Relaxed structures from a DFT study of the Σ27 (115)[1-10] symmetric tilt grain boundary in fcc Cu

They can include metastable forms and reference structures, such as a clean host or a free molecule. Learned potentials proposed many of the starting structures, and made any amorphous part.

One form of the boundary (Cu72), relaxed in r2SCAN:
72
Lattice="2.5284 0 0 0 13.1378 0 0 0 24.9664" pbc="T T T"
Cu 0 5.669 0.057
Cu 1.264 12.372 0.64
Cu 0 8.082 0.709
Cu 1.264 1.593 1.276
Cu 1.264 4.029 1.639
Cu 0 10.566 1.703
Cu 1.264 6.439 2.056
Cu 1.264 8.733 2.786
Cu 0 13.028 2.873
Cu 0 2.483 3.242
Cu 0 4.979 3.587
Cu 1.264 10.986 3.841
Cu 1.264 6.917 4.479
Cu 1.264 1.071 4.87
Cu 0 8.994 4.92
Cu 1.264 3.624 5.159
Cu 0 12.148 5.592
Cu 0 5.579 6.159
Cu 1.264 10.193 6.592
Cu 0 2.425 6.831
Cu 1.264 7.639 6.881
Cu 1.264 0.348 7.272
Cu 1.264 4.417 7.91
Cu 0 11.548 8.164
Cu 0 9.052 8.509
Cu 0 6.459 8.878
Cu 1.264 2.164 8.965
Cu 1.264 13.008 9.695
Cu 0 3.997 10.048
Cu 1.264 10.598 10.112
Cu 1.264 8.162 10.475
Cu 0 1.514 11.042
Cu 1.264 5.803 11.111
Cu 0 12.238 11.694
Cu 1.264 3.284 12.117
Cu 0 9.853 12.117
Cu 0 7.469 12.541
Cu 1.264 0.766 13.123
Cu 0 5.055 13.192
Cu 1.264 11.545 13.759
Cu 1.264 9.109 14.122
Cu 0 2.572 14.186
Cu 1.264 6.699 14.539
Cu 1.264 4.405 15.269
Cu 0 0.11 15.356
Cu 0 10.655 15.725
Cu 0 8.159 16.07
Cu 1.264 2.151 16.324
Cu 1.264 6.221 16.963
Cu 0 4.144 17.403
Cu 1.264 12.067 17.354
Cu 1.264 9.514 17.643
Cu 0 0.99 18.075
Cu 0 7.559 18.642
Cu 1.264 2.945 19.075
Cu 0 10.713 19.315
Cu 1.264 5.498 19.364
Cu 1.264 12.79 19.755
Cu 1.264 8.72 20.393
Cu 0 1.59 20.648
Cu 0 4.086 20.992
Cu 0 6.679 21.361
Cu 1.264 10.974 21.448
Cu 1.264 0.13 22.178
Cu 0 9.141 22.531
Cu 1.264 2.54 22.596
Cu 1.264 4.976 22.958
Cu 0 11.624 23.525
Cu 1.264 7.335 23.595
Cu 0 0.9 24.177
Cu 0 3.284 24.6
Cu 1.264 9.853 24.6

One form of the boundary (Cu76), relaxed in r2SCAN:
76
Lattice="2.5284 0 0 0 13.1378 0 0 0 26.3467" pbc="T T T"
Cu 1.264 7.056 0.471
Cu 0 2.798 0.662
Cu 1.264 9.377 1.071
Cu 1.264 11.784 1.488
Cu 0 5.314 1.694
Cu 1.264 1.105 1.928
Cu 1.264 3.43 2.713
Cu 0 7.689 2.733
Cu 0 10.23 3.085
Cu 0 12.754 3.427
Cu 1.264 5.668 3.818
Cu 1.264 1.577 4.337
Cu 1.264 8.82 4.753
Cu 0 3.642 4.854
Cu 1.264 11.381 4.99
Cu 0 6.785 5.574
Cu 0 0.217 5.966
Cu 1.264 4.812 6.55
Cu 0 10.211 6.685
Cu 1.264 2.251 6.786
Cu 1.264 8.146 7.202
Cu 1.264 12.237 7.721
Cu 0 6.185 8.112
Cu 0 3.661 8.455
Cu 0 1.12 8.806
Cu 1.264 9.999 8.827
Cu 1.264 7.674 9.611
Cu 0 11.883 9.846
Cu 1.264 5.215 10.052
Cu 1.264 2.808 10.468
Cu 0 9.367 10.877
Cu 1.264 0.487 11.069
Cu 0 6.819 11.565
Cu 1.264 11.196 11.882
Cu 0 4.449 12.106
Cu 0 2.12 12.607
Cu 1.264 8.511 12.831
Cu 0 12.888 13.148
Cu 1.264 6.082 13.644
Cu 0 10.34 13.835
Cu 1.264 3.761 14.245
Cu 1.264 1.354 14.661
Cu 0 7.824 14.867
Cu 1.264 12.033 15.101
Cu 0 5.449 15.907
Cu 1.264 9.708 15.886
Cu 0 2.908 16.258
Cu 0 0.384 16.601
Cu 1.264 7.47 16.991
Cu 1.264 11.561 17.511
Cu 1.264 4.318 17.927
Cu 0 9.496 18.028
Cu 1.264 1.757 18.163
Cu 0 6.352 18.747
Cu 0 12.921 19.139
Cu 1.264 8.326 19.723
Cu 0 2.927 19.858
Cu 1.264 10.887 19.959
Cu 1.264 4.992 20.375
Cu 1.264 0.901 20.895
Cu 0 6.953 21.285
Cu 0 9.477 21.628
Cu 1.264 3.139 22
Cu 0 12.018 21.979
Cu 1.264 5.464 22.785
Cu 0 1.255 23.019
Cu 1.264 7.923 23.225
Cu 1.264 10.33 23.642
Cu 0 3.771 24.051
Cu 1.264 12.651 24.242
Cu 0 6.319 24.739
Cu 1.264 1.942 25.055
Cu 0 8.689 25.279
Cu 0 11.017 25.78
Cu 1.264 4.627 26.005
Cu 0 0.25 26.321

One form of the boundary (Cu76), relaxed in r2SCAN:
76
Lattice="2.5284 0 0 0 13.1378 0 0 0 26.5607" pbc="T T T"
Cu 1.264 11.629 0.243
Cu 0 5.124 0.476
Cu 1.264 0.964 0.782
Cu 0 7.481 1.325
Cu 1.264 3.292 1.622
Cu 0 10.004 1.711
Cu 0 12.554 2.215
Cu 1.264 5.565 2.648
Cu 1.264 1.394 3.208
Cu 1.264 8.52 3.3
Cu 1.264 10.995 3.626
Cu 0 3.465 3.772
Cu 0 6.722 4.424
Cu 0 13.007 4.696
Cu 1.264 4.752 5.385
Cu 0 10.6 5.648
Cu 1.264 2.017 5.694
Cu 1.264 8.396 5.858
Cu 0 6.314 6.84
Cu 1.264 12.576 6.753
Cu 0 3.705 7.271
Cu 1.264 10.18 7.676
Cu 0 1.293 7.883
Cu 1.264 7.836 8.309
Cu 1.264 5.37 8.799
Cu 0 11.996 8.827
Cu 1.264 2.979 9.365
Cu 0 9.491 9.691
Cu 1.264 0.616 10.039
Cu 0 7.014 10.307
Cu 0 4.642 10.887
Cu 1.264 11.266 10.851
Cu 0 2.284 11.485
Cu 1.264 8.688 11.675
Cu 0 13 12.084
Cu 1.264 6.299 12.409
Cu 0 10.454 12.832
Cu 1.264 3.954 12.999
Cu 1.264 1.509 13.523
Cu 0 8.013 13.756
Cu 1.264 12.174 14.063
Cu 0 5.657 14.605
Cu 1.264 9.846 14.903
Cu 0 3.134 14.992
Cu 0 0.584 15.495
Cu 1.264 7.572 15.929
Cu 1.264 11.744 16.489
Cu 1.264 4.617 16.581
Cu 1.264 2.143 16.906
Cu 0 9.673 17.052
Cu 0 6.416 17.704
Cu 0 0.131 17.977
Cu 1.264 8.386 18.665
Cu 0 2.538 18.928
Cu 1.264 11.121 18.974
Cu 1.264 4.742 19.138
Cu 1.264 0.562 20.033
Cu 0 6.824 20.12
Cu 0 9.433 20.551
Cu 1.264 2.958 20.956
Cu 0 11.845 21.164
Cu 1.264 5.302 21.589
Cu 0 1.142 22.108
Cu 1.264 7.767 22.079
Cu 1.264 10.159 22.645
Cu 0 3.647 22.972
Cu 1.264 12.521 23.319
Cu 0 6.124 23.587
Cu 1.264 1.872 24.131
Cu 0 8.496 24.167
Cu 0 10.854 24.765
Cu 1.264 4.449 24.955
Cu 0 0.137 25.365
Cu 1.264 6.839 25.689
Cu 0 2.684 26.112
Cu 1.264 9.184 26.28

One form of the boundary (Cu36), relaxed in r2SCAN:
{"group": "Cmcm", "cell": {"a": 2.528, "b": 13.138, "c": 25.117}, "sites": [["Cu", "4c", 0, 0.2357, 0.25], ["Cu", "4c", 0, 0.428, 0.25], ["Cu", "8f", 0, 0.0224, 0.6527], ["Cu", "8f", 0, 0.0916, 0.5128], ["Cu", "8f", 0, 0.1678, 0.1231], ["Cu", "8f", 0, 0.198, 0.6763], ["Cu", "8f", 0, 0.2781, 0.5409], ["Cu", "8f", 0, 0.3524, 0.0944], ["Cu", "8f", 0, 0.3964, 0.702], ["Cu", "8f", 0, 0.4633, 0.5699]]}

One form of the boundary (Cu36), relaxed in r2SCAN:
{"group": "Cmcm", "cell": {"a": 2.528, "b": 13.138, "c": 25.415}, "sites": [["Cu", "4c", 0, 0.2515, 0.75], ["Cu", "4c", 0, 0.4411, 0.25], ["Cu", "8f", 0, 0.037, 0.0684], ["Cu", "8f", 0, 0.1049, 0.2029], ["Cu", "8f", 0, 0.1474, 0.5935], ["Cu", "8f", 0, 0.2219, 0.0407], ["Cu", "8f", 0, 0.3009, 0.1736], ["Cu", "8f", 0, 0.3334, 0.6225], ["Cu", "8f", 0, 0.4079, 0.0129], ["Cu", "8f", 0, 0.4799, 0.1499]]}

One form of the boundary (Cu36), relaxed in r2SCAN:
{"group": "Cmcm", "cell": {"a": 2.528, "b": 13.138, "c": 25.416}, "sites": [["Cu", "4c", 0, 0.2515, 0.25], ["Cu", "4c", 0, 0.4411, 0.75], ["Cu", "8f", 0, 0.037, 0.5684], ["Cu", "8f", 0, 0.1049, 0.7029], ["Cu", "8f", 0, 0.1474, 0.0935], ["Cu", "8f", 0, 0.2219, 0.5407], ["Cu", "8f", 0, 0.3009, 0.6736], ["Cu", "8f", 0, 0.3334, 0.1225], ["Cu", "8f", 0, 0.4079, 0.5129], ["Cu", "8f", 0, 0.4799, 0.6499]]}

One form of the boundary (Cu72), relaxed in r2SCAN:
72
Lattice="2.5284 0 0 0 13.1378 0 0 0 25.2264" pbc="T T T"
Cu 1.896 0.389 0.297
Cu 0.632 6.925 0.34
Cu 0.632 9.331 0.986
Cu 1.896 2.842 1.085
Cu 0.632 11.797 1.578
Cu 1.896 5.225 1.742
Cu 0.632 1.104 2.353
Cu 1.896 7.648 2.437
Cu 1.896 10.156 2.992
Cu 0.632 3.543 3.227
Cu 1.896 12.471 3.617
Cu 0.632 5.878 3.799
Cu 1.896 1.793 4.407
Cu 0.632 8.629 4.392
Cu 1.896 4.214 5.595
Cu 1.896 6.867 5.595
Cu 1.896 10.683 5.595
Cu 0.632 13.053 5.595
Cu 1.896 1.793 6.782
Cu 0.632 8.629 6.798
Cu 0.632 5.878 7.391
Cu 1.896 12.471 7.573
Cu 0.632 3.543 7.963
Cu 1.896 10.156 8.198
Cu 0.632 1.104 8.837
Cu 1.896 7.648 8.752
Cu 1.896 5.225 9.448
Cu 0.632 11.797 9.612
Cu 1.896 2.842 10.105
Cu 0.632 9.331 10.204
Cu 0.632 6.925 10.85
Cu 1.896 0.389 10.892
Cu 0.632 4.527 11.53
Cu 1.896 11.02 11.625
Cu 0.632 2.117 12.178
Cu 1.896 8.611 12.273
Cu 0.632 12.748 12.911
Cu 1.896 6.213 12.953
Cu 1.896 3.807 13.599
Cu 0.632 10.296 13.698
Cu 1.896 1.341 14.191
Cu 0.632 7.913 14.355
Cu 1.896 12.033 14.966
Cu 0.632 5.49 15.051
Cu 0.632 2.982 15.605
Cu 1.896 9.595 15.84
Cu 0.632 0.666 16.23
Cu 1.896 7.26 16.412
Cu 1.896 4.509 17.005
Cu 0.632 11.345 17.02
Cu 1.896 0.084 18.208
Cu 0.632 2.455 18.208
Cu 0.632 6.271 18.208
Cu 0.632 8.924 18.208
Cu 1.896 4.509 19.411
Cu 0.632 11.345 19.396
Cu 1.896 7.26 20.004
Cu 0.632 0.666 20.186
Cu 1.896 9.595 20.576
Cu 0.632 2.982 20.811
Cu 0.632 5.49 21.365
Cu 1.896 12.033 21.45
Cu 0.632 7.913 22.061
Cu 1.896 1.341 22.225
Cu 0.632 10.296 22.718
Cu 1.896 3.807 22.817
Cu 1.896 6.213 23.463
Cu 0.632 12.748 23.505
Cu 1.896 8.611 24.143
Cu 0.632 2.117 24.238
Cu 1.896 11.02 24.791
Cu 0.632 4.527 24.886

The boundary's supercell (Cu216), relaxed in r2SCAN:
216
Lattice="7.5851 0 0 0 13.1378 0 0 0 24.9664" pbc="T T T"
Cu 0 5.669 0.049
Cu 2.528 5.669 0.049
Cu 5.056 5.669 0.048
Cu 1.264 12.369 0.641
Cu 3.793 12.369 0.642
Cu 6.321 12.369 0.641
Cu 0 8.083 0.705
Cu 2.528 8.083 0.705
Cu 5.057 8.083 0.706
Cu 1.265 1.591 1.28
Cu 3.792 1.59 1.282
Cu 6.321 1.591 1.281
Cu 1.264 4.027 1.635
Cu 3.793 4.026 1.635
Cu 6.321 4.026 1.634
Cu 0 10.567 1.706
Cu 2.528 10.566 1.705
Cu 5.057 10.567 1.706
Cu 1.263 6.435 2.049
Cu 3.793 6.435 2.049
Cu 6.321 6.435 2.049
Cu 1.264 8.73 2.782
Cu 3.792 8.73 2.783
Cu 6.321 8.73 2.783
Cu 0 13.025 2.877
Cu 2.528 13.025 2.878
Cu 5.057 13.026 2.878
Cu 0 2.485 3.247
Cu 2.529 2.485 3.247
Cu 5.056 2.486 3.247
Cu 0 4.976 3.584
Cu 2.528 4.977 3.584
Cu 5.057 4.977 3.585
Cu 1.264 10.981 3.847
Cu 3.793 10.982 3.846
Cu 6.322 10.981 3.847
Cu 1.263 6.914 4.471
Cu 3.792 6.914 4.472
Cu 6.32 6.914 4.47
Cu 1.265 1.077 4.875
Cu 3.794 1.077 4.875
Cu 6.322 1.078 4.875
Cu 0 8.988 4.917
Cu 2.528 8.989 4.917
Cu 5.057 8.988 4.917
Cu 1.264 3.63 5.167
Cu 3.792 3.631 5.166
Cu 6.321 3.63 5.167
Cu 0 12.156 5.59
Cu 2.528 12.156 5.59
Cu 5.057 12.156 5.59
Cu -0.001 5.586 6.158
Cu 2.527 5.585 6.158
Cu 5.057 5.586 6.158
Cu 1.264 10.199 6.58
Cu 3.792 10.2 6.58
Cu 6.321 10.2 6.58
Cu 0 2.423 6.833
Cu 2.529 2.421 6.832
Cu 5.056 2.423 6.832
Cu 1.264 7.645 6.873
Cu 3.792 7.645 6.872
Cu 6.321 7.645 6.872
Cu 1.264 0.347 7.276
Cu 3.793 0.347 7.277
Cu 6.321 0.347 7.277
Cu 1.264 4.415 7.904
Cu 3.793 4.414 7.903
Cu 6.321 4.414 7.904
Cu 0 11.546 8.163
Cu 2.528 11.547 8.162
Cu 5.057 11.546 8.163
Cu 0 9.056 8.499
Cu 2.528 9.057 8.5
Cu 5.056 9.056 8.499
Cu 0 6.459 8.871
Cu 2.528 6.459 8.871
Cu 5.057 6.458 8.871
Cu 1.264 2.163 8.966
Cu 3.792 2.162 8.966
Cu 6.321 2.162 8.966
Cu 1.264 13.005 9.697
Cu 3.792 13.005 9.698
Cu 6.321 13.005 9.698
Cu -0.001 3.998 10.043
Cu 2.529 3.997 10.044
Cu 5.057 3.998 10.044
Cu 1.264 10.596 10.112
Cu 3.792 10.597 10.112
Cu 6.32 10.597 10.112
Cu 1.264 8.161 10.467
Cu 3.793 8.161 10.465
Cu 6.321 8.161 10.466
Cu 0 1.514 11.042
Cu 2.528 1.514 11.042
Cu 5.057 1.515 11.043
Cu 1.264 5.801 11.107
Cu 3.792 5.801 11.107
Cu 6.322 5.802 11.106
Cu 0 12.238 11.698
Cu 2.529 12.238 11.699
Cu 5.056 12.238 11.698
Cu 1.264 3.284 12.116
Cu 3.792 3.284 12.116
Cu 6.321 3.284 12.116
Cu 0 9.854 12.115
Cu 2.528 9.854 12.115
Cu 5.056 9.854 12.115
Cu 0 7.469 12.532
Cu 2.529 7.469 12.532
Cu 5.057 7.469 12.532
Cu 1.264 0.769 13.125
Cu 3.792 0.769 13.125
Cu 6.321 0.769 13.124
Cu 0 5.055 13.188
Cu 2.528 5.055 13.189
Cu 5.057 5.055 13.188
Cu 1.264 11.547 13.764
Cu 3.793 11.548 13.765
Cu 6.321 11.547 13.764
Cu 1.264 9.111 14.117
Cu 3.792 9.111 14.118
Cu 6.321 9.111 14.118
Cu 0 2.571 14.189
Cu 2.528 2.571 14.189
Cu 5.057 2.572 14.188
Cu 1.264 6.703 14.532
Cu 3.793 6.703 14.533
Cu 6.322 6.702 14.532
Cu 1.264 4.408 15.266
Cu 3.793 4.408 15.266
Cu 6.321 4.408 15.266
Cu 0 0.112 15.36
Cu 2.528 0.112 15.361
Cu 5.057 0.113 15.361
Cu 0 10.653 15.73
Cu 2.529 10.652 15.731
Cu 5.056 10.652 15.731
Cu 0 8.162 16.067
Cu 2.528 8.161 16.068
Cu 5.057 8.161 16.067
Cu 1.264 2.157 16.33
Cu 3.793 2.156 16.329
Cu 6.321 2.157 16.33
Cu 1.265 6.224 16.954
Cu 3.793 6.224 16.955
Cu 6.322 6.224 16.954
Cu 0 4.15 17.4
Cu 2.528 4.15 17.4
Cu 5.057 4.149 17.4
Cu 1.263 12.06 17.359
Cu 3.792 12.061 17.358
Cu 6.32 12.061 17.358
Cu 3.793 9.507 17.65
Cu 1.265 9.507 17.651
Cu 6.321 9.508 17.65
Cu 0 0.982 18.073
Cu 2.529 0.982 18.073
Cu 5.057 0.982 18.073
Cu 0.001 7.552 18.641
Cu 2.528 7.552 18.641
Cu 5.058 7.552 18.641
Cu 1.264 2.938 19.063
Cu 3.793 2.938 19.064
Cu 6.322 2.938 19.063
Cu 0 10.715 19.316
Cu 2.529 10.715 19.316
Cu 5.056 10.717 19.315
Cu 1.264 5.492 19.355
Cu 3.793 5.493 19.356
Cu 6.321 5.493 19.357
Cu 1.265 12.791 19.76
Cu 3.792 12.791 19.76
Cu 6.322 12.79 19.759
Cu 1.264 8.724 20.387
Cu 3.793 8.724 20.386
Cu 6.321 8.723 20.387
Cu 0 1.591 20.646
Cu 2.529 1.592 20.647
Cu 5.057 1.591 20.645
Cu 0 4.082 20.982
Cu 2.529 4.082 20.983
Cu 5.057 4.081 20.983
Cu 0 6.679 21.354
Cu 2.528 6.68 21.354
Cu 5.057 6.679 21.354
Cu 1.264 10.975 21.449
Cu 3.793 10.976 21.449
Cu 6.321 10.975 21.449
Cu 1.264 0.133 22.181
Cu 3.793 0.133 22.181
Cu 6.321 0.133 22.181
Cu 0.001 9.14 22.526
Cu 2.528 9.14 22.527
Cu 5.056 9.14 22.527
Cu 1.265 2.541 22.595
Cu 3.793 2.541 22.595
Cu 6.321 2.541 22.595
Cu 1.264 4.977 22.949
Cu 3.793 4.977 22.949
Cu 6.321 4.977 22.95
Cu 0 11.623 23.525
Cu 2.529 11.623 23.526
Cu 5.057 11.624 23.525
Cu 1.264 7.336 23.59
Cu 3.793 7.337 23.59
Cu 6.321 7.337 23.59
Cu 0 0.899 24.181
Cu 2.529 0.899 24.181
Cu 5.057 0.9 24.182
Cu 0 3.284 24.598
Cu 2.529 3.284 24.598
Cu 5.057 3.284 24.598
Cu 1.264 9.854 24.599
Cu 3.793 9.854 24.6
Cu 6.321 9.854 24.599

The cleaved cell (Cu72), relaxed in r2SCAN:
72
Lattice="2.5284 0 0 0 13.1378 0 0 0 37.9664" pbc="T T F"
Cu 0.002 5.33 6.725
Cu 1.266 9.737 7.263
Cu 0.002 2.794 7.384
Cu 1.266 0.55 7.685
Cu 1.266 7.215 7.759
Cu 0.002 11.542 8.42
Cu 1.266 4.63 8.642
Cu 0.002 8.916 9.152
Cu 1.266 2.253 9.438
Cu 0.002 6.466 9.844
Cu 1.266 13.007 10.035
Cu 1.266 10.63 10.552
Cu 0.002 3.996 10.713
Cu 1.266 8.221 11.192
Cu 0.002 1.514 11.475
Cu 1.266 5.772 11.901
Cu 0.002 12.273 12.11
Cu 1.266 3.22 12.747
Cu 0.002 9.912 12.664
Cu 0.002 7.494 13.217
Cu 1.266 0.789 13.597
Cu 0.002 4.986 13.896
Cu 1.266 11.584 14.234
Cu 1.266 9.149 14.704
Cu 0.002 2.53 14.824
Cu 1.266 6.682 15.178
Cu 0.002 0.133 15.855
Cu 1.266 4.367 15.949
Cu 0.002 10.746 16.253
Cu 0.002 8.187 16.651
Cu 1.266 2.104 16.964
Cu 1.266 6.223 17.595
Cu 1.266 12.188 17.922
Cu 0.002 4.132 18.072
Cu 1.266 9.626 18.148
Cu 0.002 1.092 18.789
Cu 0.002 7.661 19.177
Cu 1.266 3.057 19.818
Cu 0.002 10.701 19.895
Cu 1.266 5.619 20.044
Cu 1.266 12.792 20.372
Cu 1.266 8.673 21.002
Cu 0.002 1.618 21.315
Cu 0.002 4.177 21.713
Cu 1.266 10.936 22.018
Cu 0.002 6.702 22.112
Cu 1.266 0.114 22.789
Cu 0.002 9.099 23.142
Cu 1.266 2.58 23.262
Cu 1.266 5.015 23.733
Cu 0.002 11.555 24.071
Cu 1.266 7.358 24.37
Cu 0.002 0.925 24.749
Cu 1.266 9.788 25.219
Cu 0.002 3.343 25.302
Cu 0.002 5.704 25.856
Cu 1.266 12.341 26.065
Cu 0.002 8.083 26.491
Cu 1.266 1.652 26.774
Cu 0.002 10.565 27.253
Cu 1.266 4.061 27.415
Cu 1.266 6.438 27.932
Cu 0.002 13.035 28.123
Cu 1.266 8.822 28.528
Cu 0.002 2.347 28.815
Cu 1.266 11.198 29.324
Cu 0.002 4.973 29.547
Cu 1.266 0.646 30.208
Cu 1.266 7.119 30.282
Cu 0.002 9.363 30.583
Cu 1.266 3.168 30.703
Cu 0.002 11.899 31.241

The cleaved cell (Cu72), relaxed in r2SCAN:
72
Lattice="2.5284 0 0 0 13.1378 0 0 0 37.9664" pbc="T T F"
Cu 0.002 2.655 6.543
Cu 1.266 0.467 6.815
Cu 0.002 11.529 7.622
Cu 1.266 4.571 7.651
Cu 0.002 9.014 8.2
Cu 1.266 2.23 8.564
Cu 0.002 6.466 8.765
Cu 1.266 13.011 9.179
Cu 1.266 10.623 9.625
Cu 0.002 4.017 9.748
Cu 1.266 8.188 10.158
Cu 0.002 1.514 10.589
Cu 1.266 5.796 10.881
Cu 0.002 12.265 11.223
Cu 0.002 9.899 11.7
Cu 1.266 3.246 11.79
Cu 0.002 7.502 12.217
Cu 1.266 0.794 12.696
Cu 0.002 5.022 12.898
Cu 1.266 11.586 13.328
Cu 1.266 9.151 13.731
Cu 0.002 2.556 13.878
Cu 1.266 6.707 14.191
Cu 0.002 0.148 14.967
Cu 1.266 4.407 14.965
Cu 0.002 10.716 15.312
Cu 0.002 8.197 15.68
Cu 1.266 2.169 16.029
Cu 1.266 6.263 16.619
Cu 1.266 12.105 16.985
Cu 0.002 4.191 17.101
Cu 1.266 9.578 17.221
Cu 0.002 1.008 17.771
Cu 0.002 7.637 18.256
Cu 1.266 2.987 18.765
Cu 1.266 5.574 19.049
Cu 0.002 10.665 18.962
Cu 1.266 12.76 19.41
Cu 1.266 8.668 20.075
Cu 0.002 1.59 20.304
Cu 0.002 4.116 20.675
Cu 0.002 6.67 21.101
Cu 1.266 10.935 21.086
Cu 1.266 0.108 21.821
Cu 0.002 9.109 22.208
Cu 1.266 2.539 22.258
Cu 1.266 4.975 22.68
Cu 0.002 11.575 23.146
Cu 1.266 7.334 23.346
Cu 0.002 0.89 23.808
Cu 0.002 3.281 24.286
Cu 1.266 9.816 24.288
Cu 0.002 5.658 24.769
Cu 1.266 12.33 25.184
Cu 0.002 8.07 25.453
Cu 1.266 1.592 25.867
Cu 1.266 3.997 26.339
Cu 0.002 10.557 26.358
Cu 1.266 6.398 26.797
Cu 0.002 12.997 27.301
Cu 1.266 8.768 27.524
Cu 0.002 2.381 27.919
Cu 0.002 4.865 28.35
Cu 1.266 11.112 28.486
Cu 1.266 6.925 29.137
Cu 1.266 0.751 29.323
Cu 0.002 9.121 29.653
Cu 1.266 3.362 29.881
Cu 0.002 12.042 30.394
Cu 0.002 5.484 30.754
Cu 1.266 7.686 31.375
Cu 1.266 10.204 31.424
